Relaxed point defects in Ag2HgSiSe2S2 (C2)

Each is one defect in a periodic cell, named by the atoms that it adds and removes. Nearby atoms may have rearranged, and its site needn't be the most stable one. Unless it was free, the lattice is the bulk crystal's, which may come from another functional.

As in place of one Se atom (Ag12AsHg6S12Se11Si6, charge -1), relaxed in r2SCAN:
48
Lattice="4.0123 -8.5282 5.2015 4.0123 8.5282 5.2015 -4.9824 0 10.3039" pbc="T T T"
S 0.442 1.222 1.857
Ag 1.43 2.725 3.592
Ag 1.494 -3.034 3.66
Se -0.4 -1.179 4.25
Hg 3.987 -5.388 5.229
Hg 3.967 5.964 5.159
Se 1.931 -3.994 6.106
Se 1.923 1.678 6.081
Ag -0.061 -0.106 6.676
S -2.119 1.306 7.039
S 4.455 -1.507 7.064
S 4.436 4.104 7.101
Si 2.756 -8.377 7.762
Si 2.817 -2.67 7.816
Si 2.754 2.993 7.779
S 1.068 -1.55 8.389
S 1.079 4.12 8.462
Ag -0.982 2.658 8.795
Ag -0.929 -3.049 8.877
Ag 5.526 -0.218 8.909
Se -2.909 -1.223 9.394
As 3.808 -3.944 9.462
Se 3.594 1.657 9.464
Hg 1.745 -5.115 10.326
Hg 1.508 0.227 10.299
Hg 1.541 5.977 10.358
Se -0.531 1.654 11.24
Se -0.559 -4.069 11.292
Se 5.924 -1.236 11.332
Ag -2.464 -0.203 11.804
Ag 3.925 -3.077 11.86
Ag 4.066 2.657 11.908
S 1.916 -1.552 12.301
S 2 4.115 12.271
Si 0.273 -8.377 12.936
Si 0.235 -2.685 12.939
Si 0.317 2.992 12.919
S -1.437 -1.561 13.618
S -1.382 4.077 13.582
S 5.125 1.267 13.67
Ag 3.096 -0.193 14.036
Se 1.092 -4.027 14.617
Se 1.144 1.656 14.604
Hg -0.96 0.323 15.502
Se 3.451 -1.22 16.475
Ag 1.48 -3.033 17.067
Ag 1.509 2.647 17.068
S 2.592 1.244 18.824

As in place of one Se atom (Ag12AsHg6S12Se11Si6, charge +1), loosely relaxed in r2SCAN:
48
Lattice="4.0123 -8.5282 5.2015 4.0123 8.5282 5.2015 -4.9824 0 10.3039" pbc="T T T"
S 0.472 1.115 1.914
Ag 1.477 -2.729 3.135
Ag 1.537 2.645 3.633
Se -0.432 -1.274 4.279
Se 1.882 1.679 6.105
Ag -0.128 -0.06 6.632
Se 2.315 -4.299 6.676
S -2.148 1.379 6.98
S 4.439 4.045 7.002
S 4.477 -1.36 7.082
Si 2.742 -8.48 7.765
Si 2.757 3.02 7.767
Si 2.797 -2.334 7.857
S 1.002 -1.403 8.425
S 1.064 4.06 8.505
Ag -0.989 2.563 8.817
As 3.45 -4.286 8.944
Ag -0.917 -3.066 8.898
Ag 5.512 -0.128 8.971
Se -2.826 -1.144 9.36
Se 3.633 1.738 9.479
Hg 1.47 0.511 10.265
Hg 1.5 -5.061 10.398
Hg 1.452 5.994 10.407
Se 5.972 -1.332 11.273
Se -0.62 1.656 11.291
Se -0.725 -4.053 11.356
Ag -2.425 -0.34 11.898
Ag 3.984 2.602 11.991
S 1.843 -1.612 12.095
S 1.987 4.144 12.264
Ag 3.966 -2.759 12.352
Si 0.277 -8.349 12.898
Si 0.299 3.026 12.912
Si 0.236 -2.716 12.953
S -1.396 4.115 13.587
S 5.105 1.152 13.675
S -1.374 -1.601 13.781
Ag 3.038 -0.304 13.864
Se 1.193 1.641 14.528
Se 1.219 -3.969 14.625
Hg -0.884 6.004 15.399
Hg -0.673 -5.57 15.465
Hg -0.952 0.544 15.487
Se 3.389 -1.151 16.445
Ag 1.447 2.493 17.024
Ag 1.455 -2.966 17.099
S 2.598 1.259 18.828

As in place of one Se atom (Ag32AsHg16S32Se31Si16, atomic moments summing to 0.7 μB), relaxed in r2SCAN:
128
Lattice="4.9824 11.3709 -10.3039 -4.9824 11.3709 10.3039 15.4982 0 -5.053" pbc="T T T"
Si 19.222 11.539 -12.766
S 17.56 12.66 -12.091
Ag 15.54 11.217 -11.757
Se 13.557 13.02 -11.151
Hg 11.477 11.649 -10.26
Se 9.408 13.031 -9.364
Se 15.899 10.183 -9.315
Se 15.917 15.824 -9.293
Ag 7.387 11.293 -8.754
Ag 13.955 8.363 -8.717
Ag 13.948 14.033 -8.719
S 11.909 9.81 -8.352
S 5.378 12.733 -8.354
S 11.918 15.502 -8.331
Si 10.226 8.679 -7.706
Si 10.245 14.362 -7.682
Si 16.74 11.526 -7.637
Si 16.747 17.185 -7.643
S 8.551 9.828 -7.069
S 15.065 6.963 -6.981
S 15.051 12.643 -6.969
S 8.557 15.473 -7.013
S 15.089 18.35 -6.986
Ag 13.027 5.517 -6.582
Ag 6.523 8.387 -6.647
Ag 13.012 11.196 -6.604
Ag 6.421 14.085 -6.56
Ag 13.033 16.92 -6.605
Se 11.06 7.344 -6.019
Se 4.577 10.205 -6.04
Se 11.078 13.031 -5.997
As 4.708 15.939 -5.974
Se 11.084 18.728 -5.987
Hg 2.492 8.835 -5.152
Hg 2.654 14.689 -5.182
Hg 15.492 3.156 -5.127
Hg 9.006 5.951 -5.088
Hg 9.025 11.612 -5.119
Hg 15.502 14.488 -5.079
Hg 9.023 17.306 -5.113
Se 13.428 4.492 -4.156
Se 6.929 7.35 -4.221
Se 13.417 10.196 -4.164
Se 6.949 12.991 -4.194
Se 13.434 15.88 -4.177
Se 6.951 18.715 -4.225
Se 13.46 21.575 -4.17
Ag 4.967 5.536 -3.621
Ag 11.47 8.377 -3.593
Ag 4.92 11.256 -3.59
Ag 11.476 14.069 -3.57
Ag 4.981 16.955 -3.607
Ag 11.491 19.779 -3.564
Ag 11.474 2.685 -3.523
S 2.875 12.686 -3.276
S 2.915 18.328 -3.281
S 9.436 4.137 -3.162
S 2.925 6.983 -3.246
S 9.435 9.82 -3.178
S 9.434 15.504 -3.173
S 9.424 21.193 -3.178
Si 1.252 5.847 -2.586
Si 7.755 2.996 -2.526
Si 7.751 8.685 -2.534
Si 7.76 14.361 -2.528
Si 14.254 17.209 -2.484
Si 7.754 20.051 -2.525
S 6.08 4.137 -1.879
S 12.57 6.962 -1.855
S 6.071 9.822 -1.888
S 6.075 15.489 -1.886
S 6.064 21.169 -1.873
S 12.577 12.663 -1.83
S 12.585 18.355 -1.833
Ag 4.033 2.697 -1.487
Ag 4.037 8.364 -1.484
Ag 4.034 14.03 -1.533
Ag 3.986 19.742 -1.541
Ag 10.555 5.498 -1.381
Ag 10.54 11.218 -1.429
Ag 10.553 16.903 -1.435
Se 2.095 4.528 -0.89
Se 8.593 7.345 -0.857
Se 2.078 10.192 -0.898
Se 2.088 15.871 -0.899
Se 2.087 21.569 -0.869
Se 8.587 13.033 -0.837
Se 8.579 18.704 -0.848
Hg 6.524 5.962 0.045
Hg 0.005 8.825 0
Hg 12.99 8.825 0.014
Hg 6.499 11.653 0.027
Hg 0.01 20.143 -0.002
Hg 13.012 14.489 0.081
Hg 6.51 17.329 0.055
Se 4.441 7.332 0.946
Se 4.433 13.04 0.927
Se 4.421 18.717 0.907
Se 10.943 10.174 1.003
Se 10.943 15.865 0.989
Ag 2.478 11.233 1.542
Ag 2.481 16.902 1.529
Ag 2.47 5.53 1.577
Ag 8.964 8.357 1.581
Ag 8.986 14.058 1.596
S 0.438 6.996 1.883
S 0.431 12.674 1.911
S 0.442 18.34 1.926
S 6.941 9.822 1.965
S 6.943 15.504 1.963
Si -1.217 5.834 2.576
Si 5.268 8.682 2.624
Si -1.24 11.533 2.566
Si 5.264 14.369 2.618
S 3.591 9.822 3.276
S 10.097 12.647 3.332
S 3.593 15.509 3.272
Ag 1.549 8.36 3.646
Ag 8.022 11.233 3.713
Ag 1.549 14.064 3.654
Se -0.401 10.199 4.248
Se 6.095 13.059 4.321
Se -0.409 15.875 4.253
Hg 4.02 11.659 5.193
Se 1.947 13.036 6.087
Ag -0.004 11.212 6.688
S -2.045 12.659 7.074
Si -3.714 11.519 7.731

One Ag vacancy (Ag15Hg8S16Se16Si8), relaxed in r2SCAN:
63
Lattice="4.9824 0 -10.3039 -10.5158 0 -5.251 3.0422 11.3709 20.7069" pbc="T T T"
Hg -1.587 0.118 -10.57
Se -3.536 1.642 -9.537
Si -2.77 2.937 -7.791
Si 3.745 0.134 -7.739
S -4.487 4.055 -7.172
S 2.056 1.28 -7.105
Ag -6.483 2.579 -6.556
Se -2.001 1.594 -6.085
Hg -4.115 0.245 -5.176
Hg 2.51 3.023 -5.129
Se 0.462 4.511 -4.315
Se -6.184 1.508 -4.174
Ag -1.488 2.749 -3.732
S -9.992 1.113 -3.334
S -3.589 4.097 -3.294
S 2.935 1.28 -3.188
Si 1.249 0.11 -2.563
Si -5.26 2.938 -2.641
S -0.443 1.287 -1.993
S -6.935 4.122 -2.018
Ag -9.012 2.698 -1.684
Ag -2.506 5.558 -1.57
Se -4.468 1.678 -0.881
Se 2.032 4.42 -0.886
Hg 0.053 2.901 0.124
Se -1.988 4.502 0.853
Ag -3.973 2.81 1.497
Ag 2.493 5.552 1.468
Ag -4.008 8.382 1.498
S -6.083 4.13 1.928
S 0.472 6.981 2.009
Si -1.223 5.813 2.582
S -2.87 6.99 3.243
Ag -4.993 5.675 3.598
Ag 1.348 8.579 3.762
Se -0.424 4.46 4.272
Se 6.068 7.325 4.32
Hg 4.007 5.868 5.167
Hg -2.384 8.814 5.205
Se 1.992 7.325 6.062
Ag 0.029 5.589 6.663
Ag -6.512 8.446 6.69
S -2.045 6.96 7.129
S 4.464 9.792 7.166
Si -3.727 5.791 7.735
Si 2.76 8.667 7.787
S 1.071 9.875 8.178
S -5.403 6.946 8.373
Ag -0.907 8.485 8.804
Se -2.935 10.173 9.436
Se 3.528 7.343 9.515
Hg 1.476 5.853 10.305
Hg -4.943 8.717 10.344
Se -0.54 7.342 11.202
Se 5.971 10.16 11.278
Ag -2.446 11.285 11.837
S 1.915 9.824 12.263
Si 0.264 8.654 12.923
S -1.423 9.786 13.573
Ag 3.041 11.226 14.016
Se -5.423 10.391 14.735
Se 3.5 10.149 16.434
Ag 0.518 11.299 19.202
